Relaxed structures: In0.9375Ga0.0625As/In0.8125Al0.1875As on In0.75Al0.25As(001)

Each layer is strained to the substrate's lattice, and an alloy is one quasirandom cell.

A superlattice of the two layers (Al5As48GaIn42), relaxed in r2SCAN:
96
Lattice="8.4584 0 0 0 8.4584 0 0 0 36.527" pbc="T T T"
In 8.441 8.435 0.722
In 4.245 4.253 0.776
In 8.441 4.251 0.764
In 4.244 8.434 0.77
As 6.356 -0.001 2.314
As 2.11 4.239 2.304
As 6.347 4.229 2.331
As 2.101 8.449 2.288
In 2.111 2.111 3.862
In 6.347 2.11 3.867
In 2.111 6.348 3.855
In 6.348 6.348 3.861
As 4.24 2.113 5.424
As 8.448 2.114 5.431
As 0 6.345 5.403
As 4.229 6.346 5.395
In 4.252 4.247 6.963
In 8.436 4.247 6.966
In 4.252 8.44 6.964
In 8.436 8.441 6.967
As 2.115 0.001 8.471
As 2.114 4.229 8.475
As 6.345 4.327 8.566
As 6.344 8.361 8.563
In 2.112 2.112 10.01
In 6.347 2.112 10.011
In 2.112 6.346 10.01
Ga 6.346 6.347 10.012
As 4.229 2.113 11.541
As 4.326 6.346 11.451
As 8.361 6.354 11.464
As 0.001 2.103 11.555
In 4.247 4.252 13.042
In 8.441 4.25 13.045
In 4.247 8.437 13.049
In 8.44 8.436 13.088
As 6.322 0 14.64
As 2.116 4.24 14.575
As 6.343 4.229 14.603
As 2.135 8.449 14.611
In 2.138 2.132 16.158
In 6.322 2.131 16.165
In 2.137 6.329 16.153
In 6.322 6.327 16.159
As 8.45 2.101 17.686
As 4.229 6.241 17.74
As 0 6.357 17.659
As 4.241 2.217 17.767
Al 4.247 4.247 19.189
In 8.436 4.244 19.192
In 4.248 8.442 19.189
In 8.432 8.441 19.239
As 2.216 4.231 20.582
As 2.133 0.001 20.717
As 6.239 4.33 20.673
As 6.315 8.357 20.807
In 2.159 2.159 22.187
In 6.304 2.153 22.183
In 2.153 6.303 22.191
Al 6.305 6.304 22.187
As 8.358 6.327 23.573
As 0.002 2.121 23.663
As 4.331 6.237 23.695
As 4.232 2.215 23.787
Al 4.247 4.246 25.172
In 8.444 4.247 25.173
In 4.245 8.435 25.173
In 8.441 8.432 25.17
As 2.22 4.243 26.587
As 6.24 4.229 26.613
As 6.333 0 26.736
As 2.124 8.451 26.708
In 2.159 2.158 28.214
In 6.305 2.157 28.22
In 2.158 6.306 28.209
In 6.302 6.302 28.215
As 8.452 2.135 29.714
As 0.001 6.32 29.686
As 4.243 2.22 29.848
As 4.23 6.239 29.822
In 8.433 8.44 31.222
Al 4.248 4.247 31.272
In 8.437 4.244 31.268
In 4.249 8.444 31.264
As 2.1 0.002 32.743
As 2.214 4.232 32.664
As 6.242 4.331 32.755
As 6.352 8.358 32.834
In 2.133 2.139 34.242
In 6.326 2.135 34.239
In 2.13 6.324 34.246
Al 6.327 6.325 34.241
As 4.332 6.342 35.703
As 8.356 6.32 35.666
As 0 2.134 35.757
As 4.229 2.115 35.798
